Relaxed crystal structures

SrSn2O5 (Cmce), relaxed in r2SCAN:
{"group": "Cmce", "cell": {"a": 5.852, "b": 10.575, "c": 14.213}, "sites": [["Sr", "8f", 0, 0.1783, 0.081], ["Sn", "8f", 0, -0.0025, 0.6347], ["Sn", "8f", 0, 0.1673, 0.8287], ["O", "8e", 0.25, 0.2557, 0.25], ["O", "8f", 0, -0.0092, 0.7717], ["O", "8f", 0, 0.1751, 0.4154], ["O", "16g", 0.2468, 0.0973, 0.9209]]}

SrSi2O5 (Cmce), relaxed in r2SCAN:
{"group": "Cmce", "cell": {"a": 5.242, "b": 9.291, "c": 13.466}, "sites": [["Sr", "8f", 0, 0.1593, 0.0836], ["Si", "8f", 0, 0.0078, 0.638], ["Si", "8f", 0, 0.1762, 0.8172], ["O", "8e", 0.25, 0.2517, 0.25], ["O", "8f", 0, 0.0143, 0.7569], ["O", "8f", 0, 0.1628, 0.3977], ["O", "16g", 0.2455, 0.0922, 0.9066]]}

BaSi2O5 (Cmce), relaxed in r2SCAN:
{"group": "Cmce", "cell": {"a": 5.334, "b": 9.439, "c": 14.208}, "sites": [["Ba", "8f", 0, 0.1615, 0.0778], ["Si", "8f", 0, 0.0058, 0.6442], ["Si", "8f", 0, 0.1755, 0.8118], ["O", "8e", 0.25, 0.255, 0.25], ["O", "8f", 0, 0.015, 0.7568], ["O", "8f", 0, 0.164, 0.3888], ["O", "16g", 0.2493, 0.0882, 0.899]]}
